Relaxed point defects in Sc3Ga5O12 (Ia-3d)

Each is one defect in a periodic cell, named by the atoms that it adds and removes. Nearby atoms may have rearranged, and its site needn't be the most stable one. Unless it was free, the lattice is the bulk crystal's, which may come from another functional.

V in place of one Sc atom (Ga40O96Sc23V, atomic moments summing to 1.9 μB), relaxed in r2SCAN:
160
Lattice="0 0 -11.9497 0 11.9497 0 11.9497 0 0" pbc="T T T"
Ga 0.001 0 -11.934
Sc 2.972 1.492 -11.946
Ga 8.954 1.493 -11.948
Ga 0.001 5.977 -11.947
Sc 2.989 7.472 -11.947
Ga 2.974 10.459 -11.932
Ga 5.962 11.947 -11.945
O 5.251 1.813 -11.652
O 6.694 4.162 -11.659
O 0.718 7.794 -11.655
O 11.226 10.141 -11.657
O 7.78 0.288 -11.233
O 4.162 5.684 -11.231
O 10.138 6.265 -11.23
O 1.79 11.645 -11.198
O 9.685 2.689 -10.775
O 2.272 3.278 -10.774
O 8.249 8.674 -10.776
O 3.712 9.257 -10.773
Sc 0.015 2.981 -10.452
Ga 5.983 2.985 -10.456
Ga 0.016 8.984 -10.454
Sc 5.977 8.963 -10.458
O 11.695 0.736 -10.105
O 0.295 5.259 -10.138
O 6.267 6.693 -10.134
O 5.679 11.23 -10.13
O 3.24 1.141 -9.696
O 8.679 4.798 -9.676
O 2.695 7.156 -9.675
O 9.259 10.783 -9.682
O 7.157 2.27 -9.251
O 4.799 3.693 -9.257
O 10.796 8.255 -9.25
O 1.2 9.722 -9.268
Ga 4.467 0.002 -8.964
Sc 7.469 0.001 -8.964
Ga 10.471 0.003 -8.964
Ga 2.987 2.972 -8.963
Ga 8.975 2.983 -8.959
Ga 1.496 5.975 -8.962
Sc 4.479 5.975 -8.964
Ga 7.475 5.976 -8.963
Sc 10.467 5.973 -8.965
Ga 2.988 8.979 -8.964
Ga 8.976 8.968 -8.968
V 1.496 11.943 -8.957
O 1.196 2.239 -8.66
O 10.79 3.698 -8.673
O 4.799 8.259 -8.669
O 7.158 9.681 -8.676
O 8.682 7.154 -8.251
O 9.257 1.168 -8.243
O 2.697 4.796 -8.249
O 3.241 10.81 -8.23
O 5.679 0.72 -7.796
O 6.267 5.258 -7.793
O 0.294 6.695 -7.787
O 11.696 11.217 -7.823
Ga 0.013 2.971 -7.473
Sc 5.976 2.988 -7.469
Sc 0.013 8.965 -7.472
Ga 5.984 8.965 -7.471
O 3.712 2.694 -7.155
O 8.248 3.277 -7.15
O 2.272 8.673 -7.153
O 9.688 9.261 -7.151
O 1.788 0.307 -6.738
O 10.138 5.687 -6.695
O 4.162 6.267 -6.696
O 7.78 11.662 -6.694
O 11.226 1.811 -6.27
O 0.717 4.158 -6.269
O 6.695 7.789 -6.268
O 5.251 10.138 -6.275
Ga 0.001 0.003 -5.993
Ga 5.961 0.004 -5.981
Ga 2.973 1.491 -5.998
Sc 8.961 1.496 -5.976
Sc 2.989 4.479 -5.979
Ga 8.966 4.481 -5.977
Ga 0.001 5.973 -5.977
Ga 5.976 5.976 -5.977
Ga 2.988 7.469 -5.977
Sc 8.965 7.471 -5.976
Sc 2.971 10.457 -5.978
Ga 8.954 10.457 -5.979
O 6.689 1.813 -5.687
O 5.259 4.163 -5.686
O 11.237 7.793 -5.689
O 0.719 10.142 -5.684
O 4.142 0.288 -5.269
O 7.79 5.685 -5.261
O 1.813 6.265 -5.26
O 10.139 11.656 -5.273
O 2.27 2.692 -4.808
O 9.679 3.278 -4.8
O 3.701 8.674 -4.803
O 8.243 9.255 -4.802
Sc -0.001 2.985 -4.484
Ga 5.972 2.987 -4.483
Ga 0.002 8.965 -4.481
Sc 5.971 8.964 -4.484
O 0.292 0.714 -4.17
O 11.659 5.259 -4.163
O 5.684 6.693 -4.164
O 6.256 11.238 -4.167
O 8.67 1.171 -3.706
O 3.278 4.8 -3.706
O 9.254 7.151 -3.706
O 2.693 10.774 -3.706
O 4.8 2.267 -3.279
O 7.148 3.702 -3.279
O 1.175 8.247 -3.276
O 10.775 9.683 -3.28
Ga 1.492 0 -2.988
Sc 4.47 0.001 -2.988
Ga 7.462 0 -2.989
Sc 10.459 0.001 -2.988
Ga 2.987 2.985 -2.992
Ga 8.962 2.986 -2.988
Sc 1.494 5.975 -2.987
Ga 4.481 5.975 -2.989
Sc 7.469 5.975 -2.988
Ga 10.457 5.976 -2.987
Ga 2.988 8.965 -2.985
Ga 8.962 8.965 -2.989
O 10.776 2.268 -2.697
O 1.174 3.703 -2.701
O 7.147 8.248 -2.698
O 4.8 9.683 -2.699
O 2.693 1.175 -2.272
O 9.254 4.8 -2.271
O 3.279 7.151 -2.271
O 8.67 10.779 -2.271
O 6.257 0.712 -1.81
O 5.684 5.258 -1.813
O 11.66 6.693 -1.811
O 0.291 11.237 -1.809
Ga 0.001 2.987 -1.494
Sc 5.971 2.986 -1.493
Sc -0.001 8.966 -1.491
Ga 5.972 8.964 -1.494
O 8.243 2.696 -1.175
O 3.702 3.277 -1.175
O 9.679 8.673 -1.177
O 2.27 9.256 -1.17
O 10.138 0.294 -0.706
O 1.814 5.687 -0.716
O 7.79 6.266 -0.715
O 4.145 11.661 -0.71
O 0.718 1.811 -0.291
O 11.236 4.161 -0.29
O 5.259 7.787 -0.291
O 6.69 10.138 -0.289
Ga 2.987 4.481 -0.001
Sc 8.967 4.479 0.001
Ga 5.976 5.975 0.001
Ga 8.966 7.47 0
Sc 8.961 10.456 -0.001

V in place of one Sc atom (Ga40O96Sc23V, charge +1, atomic moments summing to 1 μB), relaxed in r2SCAN:
160
Lattice="0 0 -11.9497 0 11.9497 0 11.9497 0 0" pbc="T T T"
Ga 5.96 0.002 -11.942
Ga 8.978 1.492 -11.916
Ga 3.004 4.479 -11.941
Ga 5.969 5.968 -11.948
Ga 8.975 7.469 -11.944
O 6.644 4.127 -11.68
O 11.243 10.127 -11.698
O 5.151 1.761 -11.583
O 0.731 7.8 -11.639
O 7.77 0.302 -11.22
O 4.161 5.685 -11.2
O 10.165 6.293 -11.2
O 1.879 11.697 -11.231
O 2.332 3.221 -10.788
O 8.266 8.684 -10.781
O 3.728 9.253 -10.779
O 9.79 2.623 -10.721
Ga 5.962 2.957 -10.452
Sc 0.013 3.091 -10.463
Ga 0.027 9.015 -10.46
Sc 5.976 8.956 -10.459
O 0.335 5.218 -10.172
O 6.269 6.701 -10.14
O 5.652 11.233 -10.127
O 11.845 0.469 -10.019
O 8.653 4.772 -9.732
O 2.665 7.181 -9.69
O 9.263 10.784 -9.684
O 3.092 1.057 -9.429
O 7.172 2.259 -9.263
O 1.211 9.858 -9.321
O 4.792 3.651 -9.234
O 10.836 8.309 -9.222
Sc 7.47 0.014 -8.975
Ga 8.979 2.984 -8.961
Ga 1.492 5.981 -8.971
Sc 4.485 5.984 -8.957
Ga 7.478 5.965 -8.985
Sc 10.453 5.978 -8.952
Ga 2.983 8.97 -8.978
Ga 8.974 8.97 -8.969
V 1.495 11.943 -8.968
Ga 2.957 2.99 -8.942
Ga 4.469 11.904 -8.912
Ga 10.471 11.905 -8.91
O 1.111 2.284 -8.71
O 4.793 8.246 -8.663
O 7.155 9.678 -8.687
O 10.765 3.786 -8.641
O 2.697 4.809 -8.265
O 8.707 7.134 -8.29
O 9.29 1.171 -8.239
O 3.231 10.75 -8.216
O 5.677 0.728 -7.791
O 6.268 5.257 -7.805
O 0.26 6.652 -7.806
O 11.714 11.206 -7.764
Sc 5.975 2.999 -7.468
Ga 11.927 2.998 -7.464
Sc -0.001 8.955 -7.45
Ga 5.992 8.959 -7.474
O 2.204 8.639 -7.195
O 3.695 2.739 -7.136
O 8.256 3.28 -7.15
O 9.662 9.262 -7.148
O 1.783 0.357 -6.862
O 4.162 6.272 -6.707
O 7.785 11.675 -6.69
O 10.12 5.719 -6.648
O 11.216 1.822 -6.263
O 0.718 4.161 -6.261
O 6.72 7.777 -6.284
O 5.279 10.137 -6.272
Ga 0.013 0.019 -5.982
Ga 5.968 0.008 -5.979
Ga 2.966 1.499 -6.023
Sc 8.966 1.498 -5.967
Sc 2.989 4.486 -5.968
Ga 8.959 4.483 -5.963
Ga 0.001 5.98 -5.973
Ga 5.974 5.978 -5.98
Ga 2.973 7.472 -6.006
Sc 8.956 7.471 -5.962
Sc 2.989 10.442 -5.968
Ga 8.949 10.464 -5.97
O 6.679 1.819 -5.692
O 5.267 4.175 -5.679
O 11.269 7.831 -5.706
O 0.788 10.185 -5.65
O 4.109 0.264 -5.314
O 1.812 6.272 -5.266
O 10.148 11.655 -5.263
O 7.773 5.676 -5.238
O 2.261 2.679 -4.808
O 9.681 3.287 -4.786
O 3.671 8.697 -4.84
O 8.222 9.273 -4.788
Sc 0.01 2.993 -4.481
Ga 5.968 2.983 -4.48
Ga 0.017 8.998 -4.481
Sc 5.983 8.954 -4.481
O 0.324 0.729 -4.19
O 11.673 5.274 -4.159
O 5.672 6.721 -4.174
O 6.236 11.276 -4.144
O 8.674 1.176 -3.709
O 3.279 4.805 -3.724
O 9.269 7.163 -3.731
O 2.73 10.797 -3.663
O 4.778 2.243 -3.302
O 1.176 8.259 -3.28
O 10.776 9.701 -3.283
O 7.136 3.675 -3.248
Ga 1.499 0.013 -2.99
Ga 7.462 0.022 -2.973
Ga 2.987 3.001 -3.008
Ga 8.973 2.987 -2.978
Sc 1.495 5.985 -2.995
Ga 4.479 5.984 -2.997
Sc 7.47 5.983 -2.994
Ga 10.461 5.987 -2.992
Ga 2.989 8.965 -2.989
Ga 8.965 8.969 -2.988
Sc 4.488 11.943 -2.99
Sc 10.455 11.948 -2.996
O 10.78 2.243 -2.695
O 1.17 3.702 -2.69
O 7.166 8.229 -2.687
O 4.819 9.64 -2.728
O 9.249 4.815 -2.289
O 3.267 7.15 -2.285
O 8.67 10.792 -2.263
O 2.657 1.213 -2.228
O 6.286 0.771 -1.782
O 5.693 5.279 -1.826
O 11.662 6.714 -1.813
O 0.297 11.254 -1.817
Sc 5.975 3.001 -1.502
Ga 11.938 2.982 -1.49
Sc 0.002 8.957 -1.497
Ga 5.98 8.953 -1.494
O 3.735 3.308 -1.2
O 9.676 8.667 -1.186
O 2.274 9.252 -1.168
O 8.296 2.72 -1.136
O 4.172 11.633 -0.793
O 10.149 0.277 -0.665
O 1.823 5.681 -0.711
O 7.807 6.237 -0.686
O 11.208 4.19 -0.318
O 5.258 7.774 -0.3
O 6.68 10.139 -0.287
O 0.66 1.827 -0.232
Sc 2.979 1.504 -0.102
Sc 8.967 4.492 -0.012
Ga 0.007 5.998 -0.009
Sc 2.983 7.47 -0.004
Ga 3.013 10.454 -0.004
Sc 8.966 10.458 -0.011
Ga 0.031 11.934 -0.001
